Relaxed structures: amorphous Hf70Sc30 oxynitride with 50% N

A learned potential made each cell by melting and quenching, and DFT then relaxed it at 0 K.

A cell of the glass, with its volume free (Hf28N30O29Sc12), relaxed in r2SCAN+rVV10:
99
Lattice="10.8745 0 0 0 10.8745 0 0 0 10.8745" pbc="T T T"
O 1.346 1.598 0.12
N 0.981 6.412 0.337
N 3.592 10.717 0.307
Sc 6.734 5.904 0.441
N 6.101 1.809 0.612
Hf 9.932 5.451 0.609
O 8.13 4.299 0.684
Hf 4.257 8.689 0.691
O 8.398 6.962 0.818
Hf 1.937 3.366 0.981
O 5.585 4.437 1.372
N 0.7 9.234 1.381
Hf 1.814 0.086 1.457
O 0 3.746 1.483
O 5.58 7.104 1.529
O 8.683 1.802 1.755
Sc 9.645 10.727 1.948
O 8.346 9.268 2.036
O 2.521 5.131 2.142
Sc 4.673 1.101 2.213
Hf 7.175 3.173 2.193
N 3.173 7.864 2.386
N 2.848 2.384 2.486
O 10.228 6.148 2.473
Hf 1.213 7.122 2.531
O 0.426 0.867 2.748
Hf 4.331 6.137 2.746
Sc 8.875 7.522 2.964
O 3.025 10.701 3.023
Sc 10.181 2.627 3.136
O 5.587 10.303 3.15
N 6.016 2.118 3.527
O 8.541 3.788 3.661
Sc 4.079 9.132 3.859
O 9.001 0.475 4.028
Hf 2.352 4.078 3.951
N 10.553 8.235 4.121
Hf 6.999 0.31 4.315
N 4.292 4.666 4.289
O 7.775 6.473 4.267
Hf 2.02 0.98 4.378
N 1.807 6.043 4.449
O 4.88 7.304 4.431
N 0.815 2.733 4.668
Hf 5.255 3.123 5.193
O 3.528 1.999 5.444
N 7.527 9.411 5.44
Hf 9.751 9.776 5.359
Hf 8.51 4.866 5.497
Sc 6.644 7.536 5.546
N 3.399 9.969 5.554
N 0.704 10.837 5.596
Hf 0.478 7.049 5.68
Sc 3.602 6.282 5.882
N 6.337 1.129 6.161
N 6.818 3.939 6.241
Hf 10.759 1.77 6.433
N 9.38 3.255 6.546
Hf 4.354 0.415 6.64
N 10.141 5.76 6.638
O 2.191 7.634 6.66
O 7.623 6.321 6.954
O 5.173 7.089 7.037
N 10.458 8.635 7.01
Hf 1.733 9.622 6.963
N 9.178 0.405 7.115
N 4.101 4.514 7.077
Hf 7.267 10.314 7.404
Hf 7.725 2.403 7.509
O 2.674 0.468 7.609
Hf 5.954 5.207 7.692
N 0.981 2.546 7.946
O 5.215 10.035 8.037
Hf 10.502 4.248 8.113
Hf 9.237 7.22 8.095
Hf 2.786 3.485 8.254
O 1.541 5.113 8.472
N 7.737 8.688 8.554
Hf 9.977 10.13 8.807
O 6.507 3.643 8.944
Sc 5.408 8.116 8.866
N 7.143 0.929 8.963
N 1.109 9.994 9.037
O 4.182 1.923 9.101
O 9.175 2.831 9.141
O 9.593 5.567 9.389
Sc 2.364 0.702 9.517
O 5.871 6.151 9.548
N 9.943 8.259 9.79
Sc 5.471 0.244 9.972
Sc 2.576 5.967 9.99
N 3.366 7.884 9.962
N 3.217 4.009 10.318
Hf 5.187 3.304 10.404
Hf 8.236 1.732 10.505
Hf 1.003 8.399 10.465
N 6.036 9.188 10.642
N 9.179 10.774 10.692
Hf 8.111 8.9 10.835

A cell of the glass, with its volume free (Hf29N30O31Sc12), relaxed in r2SCAN+rVV10:
102
Lattice="10.9544 0 0 0 10.9544 0 0 0 10.9544" pbc="T T T"
Sc 2.648 2.856 0.022
N 3.051 7.519 0.102
Hf 7.143 9.372 0.052
O 8.346 7.606 0.287
Hf 0.017 10.912 0.312
Hf 4.726 6.456 0.373
Hf 0.147 4.741 0.469
Hf 3.981 9.377 0.653
Hf 8.863 2.424 0.915
Hf 5.69 3.81 0.89
N 5.563 10.672 1.025
Hf 8.283 5.578 1.109
O 4.341 2.259 1.241
N 10.427 6.621 1.279
N 5.748 8.105 1.348
Hf 1.34 7.805 1.411
O 1.687 3.897 1.733
N 10.451 1.33 1.755
N 8.106 9.959 1.801
N 10.903 9.493 2.002
Sc 9.199 8.257 2.076
O 2.655 9.31 2.112
N 4.498 5.617 2.211
N 9.797 4.068 2.327
N 7.011 4.431 2.29
O 7.924 1.716 2.598
Hf 6.287 9.859 2.979
Hf 9.341 0.164 3.126
Sc 3.776 1.592 3.083
Sc 0.468 2.649 3.06
N 8.292 6.754 3.097
Hf 2.76 5.152 3.155
Hf 6.155 6.616 3.214
N 1.398 6.74 3.23
Sc 1.355 10.085 3.436
O 1.904 1.07 3.457
Hf 10.306 5.809 3.631
Hf 8.124 3.449 3.691
O 4.835 0.109 3.918
O 3.377 3.32 3.982
N 5.517 8.32 4.3
O 0.781 4.216 4.435
N 7.848 10.354 4.429
O 9.706 1.999 4.476
O 10.67 10.442 4.703
O 6.078 5.467 4.904
O 6.982 2.553 5.209
N 9.025 4.657 5.157
O 2.904 5.699 5.215
N 2.28 9.235 5.187
N 10.463 7.242 5.329
Hf 1.591 7.328 5.494
Sc 8.925 8.873 5.54
Hf 4.261 9.775 5.487
Hf 2.575 3.758 5.835
Hf 7.813 0.772 5.93
Sc 1.25 0.129 6.141
Hf 10.261 3.136 6.132
O 1.186 2.258 6.176
Sc 5.674 7.062 6.165
O 4.508 3.241 6.395
Hf 6.593 4.181 6.424
O 6.009 0.068 6.542
O 3.255 0.355 6.709
Hf 9.307 6.102 6.679
N 7.635 7.488 6.671
O 4.853 8.671 7.025
O 0.001 4.779 7.123
N 8.557 10.13 7.094
Sc 4.82 1.492 7.244
N 9.121 1.922 7.398
O 1.761 7.144 7.56
N 5.58 5.599 7.748
O 2.766 4.399 7.755
N 8.128 4.653 7.788
Sc 6.679 9.39 7.8
O 6.32 2.775 8.085
N 0.691 10.759 8.06
Hf 9.687 0.135 8.45
Sc 1.224 5.295 8.54
Hf 4.51 4.063 8.66
O 9.36 6.832 8.666
Hf 7.2 6.283 8.881
Hf 8.199 3.04 9.009
Hf 2.473 0.414 9.059
N 3.957 1.925 9.17
Sc 2.329 8.223 9.245
O 6.559 8.152 9.383
O 6.748 10.792 9.434
N 3.605 9.831 9.628
O 1.166 3.794 9.973
O 9.377 9.713 10.05
O 9.495 1.378 10.155
O 0.777 6.394 10.151
Hf 10.109 7.745 10.199
Hf 5.512 1.049 10.445
O 0.831 8.944 10.475
N 4.062 4.515 10.557
N 9.255 4.174 10.661
N 6.632 5.46 10.697
N 6.928 2.47 10.804
N 1.769 0.89 10.883

A cell of the glass, with its volume free (Hf29N31O31Sc13), relaxed in r2SCAN+rVV10:
104
Lattice="10.9963 0 0 0 10.9963 0 0 0 10.9963" pbc="T T T"
O 10.31 3.317 0.046
N 2.079 5.99 0.014
Sc 8.244 0.506 0.156
N 2.048 1.231 0.376
N 1.549 9.135 0.418
O 9.494 5.596 0.546
Hf 8.158 3.714 0.577
O 7.229 9.775 0.787
N 4.614 7.979 0.923
Sc 3.228 10.418 0.896
N 10.32 0.478 1.142
Hf 3.707 2.454 1.173
N 4.283 4.497 1.215
O 4.833 0.623 1.276
Hf 0.462 2.285 1.271
Sc 5.874 5.933 1.29
O 9.754 8.126 1.492
O 7.968 1.861 1.685
O 1.851 3.632 1.655
Hf 2.684 5.412 1.908
O 6.639 3.928 2.123
Sc 0.747 8.296 2.143
N 7.484 6.782 2.36
Hf 7.637 8.794 2.428
Hf 9.386 6.033 2.577
Hf 4.317 8.06 2.937
N 3.279 9.942 2.919
N 9.473 3.97 2.98
O 2.353 7.224 2.966
Hf 10.385 0.155 3.134
N 3.987 2.152 3.222
Hf 4.86 0.27 3.35
N 4.897 6.102 3.271
O 0.717 1.821 3.37
Hf 7.758 2.81 3.534
O 0.003 6.865 3.479
Hf 4.937 4.086 3.603
O 0.577 9.623 3.701
N 8.934 9.672 3.725
N 6.059 9.102 3.781
O 2.668 4.576 4.015
O 6.51 1.212 4.374
N 9.259 1.409 4.351
Sc 6.681 6.428 4.428
Hf 10.508 3.141 4.613
Sc 2.667 2.568 4.694
N 6.69 4.368 4.695
O 8.756 6.669 4.744
Hf 2.429 9.553 4.823
Hf 1.701 6.267 4.909
Hf 8.109 10.909 5.101
Hf 10.02 8.378 5.174
N 3.57 7.962 5.354
N 4.147 10.757 5.381
N 0.131 4.973 5.47
N 4.376 3.103 5.733
O 0.944 8.056 5.693
Hf 5.441 8.966 5.861
O 9.021 3.41 5.995
O 0.98 2.356 6.155
Hf 5.215 1.264 6.398
Hf 9.29 5.455 6.437
N 5.894 6.876 6.374
N 9.577 10.063 6.369
O 1.712 10.481 6.437
Hf 5.911 4.211 6.633
O 6.739 10.515 6.608
N 2.154 5.917 6.977
O 9.799 7.34 6.961
Sc 0.145 0.518 7.077
Hf 1.096 4.145 7.289
Hf 3.985 6.93 7.377
N 6.636 2.437 7.456
O 7.66 4.97 7.726
Sc 0.687 7.378 7.763
O 4.756 8.959 7.772
O 9.41 1.179 7.998
Hf 3.109 10.211 7.968
N 4.117 0.999 8.103
O 4.769 5.026 8.111
Hf 8.56 2.972 8.164
N 10.325 4.536 8.218
Sc 8.413 10.383 8.179
O 2.4 8.21 8.471
N 1.323 0.262 8.822
Sc 6.54 6.165 8.965
N 1.875 3.781 9.195
Sc 5.871 1.726 9.337
Hf 2.607 1.879 9.367
O 4.591 6.943 9.477
O 6.822 10.88 9.522
N 10.809 7.025 9.589
O 7.401 7.871 9.6
Sc 3.689 4.699 9.935
N 9.566 9.863 9.866
N 7.813 2.452 10.038
O 3.878 9.839 10.033
N 4.303 2.723 10.207
Hf 0.166 5.104 10.177
Sc 5.856 9.183 10.25
Hf 2.946 7.818 10.474
Hf 9.29 7.91 10.492
Hf 0.397 10.562 10.531
O 6.872 5.155 10.652

A cell of the glass, with its volume free (Hf28N30O29Sc12), relaxed in r2SCAN+rVV10:
99
Lattice="10.9556 0 0 0 10.9556 0 0 0 10.9556" pbc="T T T"
N 4.379 10.265 0.121
O 2.43 4.89 0.212
O 10.14 0.515 0.467
Hf 2.253 8.583 0.667
Hf 9.845 7.497 0.807
O 7.524 3.867 0.895
O 4.938 4.883 0.911
Hf 6.756 5.882 0.947
O 5.186 2.047 0.979
Hf 3.48 3.363 0.971
Hf 9.532 4.383 0.959
O 0.819 7.261 0.953
Hf 8.526 10.491 1.329
Sc 5.373 8.649 1.516
Sc 0.833 0.289 1.612
O 2.432 1.659 1.774
N 8.693 6.197 1.845
Sc 1.625 5.698 2.047
N 3.406 7.367 1.968
Sc 4.168 0.538 2.065
N 0.14 4.283 2.264
N 6.991 9.594 2.354
Hf 6.844 2.783 2.477
N 6.191 6.952 2.534
N 9.66 8.887 2.512
O 1.632 9.554 2.627
O 8.177 1.139 2.666
N 2.954 4.179 2.874
O 0.04 1.473 3.038
Sc 4.5 5.792 3.008
N 4.556 9.833 3.188
Hf 7.911 7.866 3.333
O 5.511 1.47 3.486
N 5.734 4.181 3.502
Hf 1.534 2.814 3.56
N 8.494 3.646 3.708
Hf 3.199 8.552 3.737
O 0.657 6.629 3.809
Hf 10.088 5.061 3.927
Sc 0.154 8.607 3.943
Hf 6.459 10.637 4.077
Hf 9.422 1.847 4.25
O 2.912 1.647 4.588
Sc 4.578 2.998 4.747
N 8.616 6.382 4.708
O 4.076 6.949 4.681
Sc 7.078 4.875 4.834
N 0.256 3.648 5.072
O 7.937 0.759 5.21
N 7.467 9.044 5.172
O 2.169 9.411 5.331
N 10.588 0.804 5.722
O 5.058 10.595 5.754
O 6.368 3.221 5.892
N 10.382 8.726 5.926
Sc 3.104 0.162 5.997
N 3.334 4.184 6.221
Hf 9.189 10.445 6.286
Hf 1.221 4.954 6.446
O 6.172 5.898 6.422
Hf 9.008 7.323 6.455
Hf 4.125 6.074 6.559
O 2.158 6.744 6.763
Hf 6.075 9.12 6.771
O 10.263 5.848 7.076
Sc 1.35 8.523 7.091
Hf 0.229 2.068 7.204
O 2.523 1.606 7.412
O 4.741 7.87 7.571
Hf 7.139 3.207 7.681
N 9.174 2.705 7.834
N 7.601 8.032 7.862
N 0.919 3.916 8.082
O 2.821 10.018 8.052
Hf 3.691 3.331 8.205
N 9.059 10.597 8.328
Sc 6.421 6.416 8.474
N 5.851 10.274 8.537
N 5.539 2.385 8.621
O 7.776 4.924 8.57
N 4.416 5.243 8.619
Hf 9.955 4.551 8.743
O 0.291 8.398 8.702
N 0.32 0.912 8.891
Hf 2.233 0.655 9.326
Hf 4.244 9.081 9.268
Hf 7.672 9.551 9.31
Sc 9.275 1.484 9.685
Hf 10.676 9.944 9.67
N 2.914 7.737 9.931
O 3.111 2.367 10.027
Hf 5.638 0.903 10.101
O 9.959 3.226 10.37
O 9.864 5.789 10.434
Hf 3.921 6.09 10.402
N 5.874 7.219 10.491
N 7.508 0.472 10.617
N 9.057 9.022 10.731
N 1.482 10.315 10.799

A cell of the glass, with its volume free (Hf29N30O31Sc12), relaxed in r2SCAN+rVV10:
102
Lattice="10.9312 0 0 0 10.9312 0 0 0 10.9312" pbc="T T T"
N 2.874 8.871 0.045
Sc 5.3 8.564 0.32
O 5.239 6.377 0.391
Hf 5.86 1.548 0.455
O 10.661 3.72 0.463
Hf 7.987 10.103 0.605
Hf 10.372 1.392 0.716
Hf 2.686 10.892 0.806
N 8.021 5.475 0.909
O 10.227 7.859 1.078
O 3.555 4.162 1.21
O 7.253 8.265 1.171
N 6.244 3.356 1.348
N 2.01 6.511 1.509
Sc 1.645 3.678 1.555
O 4.115 1.371 1.697
N 9.646 10.745 1.749
O 1.269 1.732 1.938
Hf 9.307 4.387 2.012
N 4.462 9.596 2.034
N 6.807 0.487 2.056
O 9.095 2.421 2.056
Hf 2.913 8.331 2.26
N 1.592 9.908 2.54
Sc 6.949 6.533 2.637
Hf 4.818 3.702 2.681
Sc 10.45 9.012 2.721
O 0.159 4.781 2.926
Hf 5.011 0.224 3.177
Hf 8.488 0.862 3.281
O 2.729 3.961 3.502
N 8.492 5.49 3.62
Hf 1.817 5.811 3.583
N 5.676 5.217 3.684
Hf 1.326 0.787 3.794
N 0.33 7.524 4.119
N 3.18 7.348 4.18
N 6.281 7.787 4.21
O 10.351 1.254 4.265
O 5.128 2.475 4.309
O 3.274 0.774 4.425
N 8.838 9.889 4.352
O 7.671 2.108 4.669
Sc 7.424 4.153 4.842
Hf 10.069 5.881 4.913
O 5.907 10.71 4.961
Hf 4.955 6.526 5.087
Sc 3.319 2.961 5.196
Hf 1.715 8.441 5.236
Hf 7.145 9.185 5.228
O 1.492 2.22 5.52
O 1.096 5.246 5.525
N 1.089 10.358 5.463
N 9.352 4.176 5.833
Hf 10.064 10.781 5.827
Sc 6.22 1.531 5.978
O 3.889 4.701 6.053
Sc 2.637 0.527 6.535
O 6.535 5.612 6.456
Hf 10.884 3.104 6.66
O 9.474 6.711 6.698
O 1.502 7.64 7.025
O 7.12 3.271 7.117
O 7.144 8.506 7.124
N 9.98 1.368 7.246
N 4.259 2.185 7.165
Sc 2.399 5.74 7.228
N 4.164 6.975 7.242
Hf 5.247 4.071 7.459
N 9.846 9.653 7.54
Hf 8.491 5.145 7.577
N 3.53 10.042 7.557
N 6.904 0.518 7.657
O 1.497 3.939 7.911
Sc 10.635 7.847 8.017
Hf 5.986 7.232 8.111
O 1.662 1.236 8.208
Sc 8.005 9.859 8.411
Hf 8.332 2.02 8.518
N 9.7 3.763 8.518
Hf 3.086 8.385 8.629
Hf 5.122 10.833 8.674
Hf 0.068 0.053 8.823
Hf 2.996 2.614 8.986
N 7.339 6.003 9.168
N 5.137 8.687 9.218
O 0.887 9.046 9.237
N 4.499 4.27 9.287
N 2.071 6.38 9.373
Hf 0.318 4.598 9.584
N 10.346 6.459 9.648
N 9.308 0.747 9.937
O 6.923 2.745 9.854
O 4.01 1.108 10.047
O 8.633 8.877 9.966
O 1.975 3.584 10.415
N 6.426 10.669 10.354
O 1.041 0.451 10.676
Hf 6.447 4.654 10.703
Sc 3.446 5.52 10.743
Hf 8.678 7.005 10.688
Hf 1.046 7.56 10.82

A cell of the glass, with its volume free (Hf28N30O29Sc12), relaxed in r2SCAN+rVV10:
99
Lattice="10.7813 0 0 0 10.7813 0 0 0 10.7813" pbc="T T T"
Sc 3.909 2.247 0.043
O 6.579 4.648 0.11
Hf 2.876 8.211 0.35
Hf 0.569 5.856 0.468
Hf 1.328 0.177 0.629
O 7.987 0.22 0.562
Hf 10.032 3.076 0.601
N 5.92 1.999 0.652
N 4.512 6.857 0.936
Hf 9.193 9.315 0.901
O 9.286 5.204 0.999
O 3.887 3.939 1.078
N 1.026 4.008 1.154
O 10.34 7.585 1.342
N 2.743 1.403 1.507
O 1.982 6.775 1.691
N 7.601 8.325 1.741
Sc 5.878 4.117 1.968
N 2.56 9.397 2.021
N 10.719 10.262 1.979
Sc 7.189 1.357 2.367
N 9.338 2.546 2.445
Hf 2.458 3.337 2.541
Hf 8.69 6.67 2.466
O 5.714 10.568 2.554
Hf 3.713 0.135 2.929
Hf 3.923 6.696 2.89
Sc 1.026 8.181 2.889
N 7.439 5.167 3.076
Hf 10.084 0.841 3.312
O 6.064 2.625 3.351
N 3.987 4.74 3.546
Hf 7.045 9.171 3.606
O 10.339 6.207 3.726
N 8.363 0.05 3.851
Hf 9.85 4.094 3.961
N 5.471 7.603 3.986
N 3.122 1.806 4.089
O 2.399 7.133 4.108
N 1.076 3.887 4.178
N 8.248 7.595 4.398
Hf 6.775 6.13 4.742
Hf 4.704 3.093 4.844
O 3.505 9.736 4.775
O 0.483 8.776 4.884
O 0.41 0.692 5.051
O 9.255 2.496 5.193
Hf 2.414 5.431 5.258
Sc 1.635 2.464 5.553
Hf 9.946 7.371 5.555
O 6.424 9.754 5.661
Hf 1.841 10.12 5.729
N 6.201 4.368 5.772
Hf 4.853 8.328 5.834
O 9.17 5.038 5.861
Hf 9.233 0.477 6.162
N 3.217 3.708 6.239
O 5.201 1.748 6.336
N 3.928 6.5 6.371
Hf 7.855 3.488 6.505
O 9.149 9.213 6.571
N 1.156 6.23 6.662
O 6.519 7.163 6.753
O 2.39 0.885 7.019
Hf 6.127 0.241 7.258
O 0.467 3.19 7.281
N 7.888 1.437 7.412
O 2.02 8.935 7.374
O 4.527 9.61 7.424
Sc 10.579 5.069 7.574
Hf 5.373 5.415 7.581
Sc 3.829 2.43 7.716
O 9.704 7.154 7.677
N 10.499 0.244 7.767
Hf 2.623 7.039 7.916
Sc 7.895 8.203 7.989
N 7.38 4.467 8.23
Hf 10.769 9.091 8.36
Sc 0.864 1.734 8.52
Hf 3.336 10.356 8.849
O 6.958 9.887 8.889
N 5.185 1.117 9.027
N 4.609 3.899 8.971
N 4.615 6.769 8.972
Sc 8.97 0.684 9.383
O 2.651 1.483 9.425
Hf 6.433 2.963 9.565
O 10.277 4.932 9.568
O 7.605 7.104 9.661
N 9.403 9.327 9.688
N 1.985 6.442 9.81
Hf 8.248 5.274 9.927
N 1.69 9.527 9.874
O 8.435 2.804 10.084
Sc 3.812 5.388 10.343
N 10.741 1.405 10.384
Sc 5.771 7.687 10.409
N 4.472 9.485 10.436
Hf 6.049 0.01 10.582
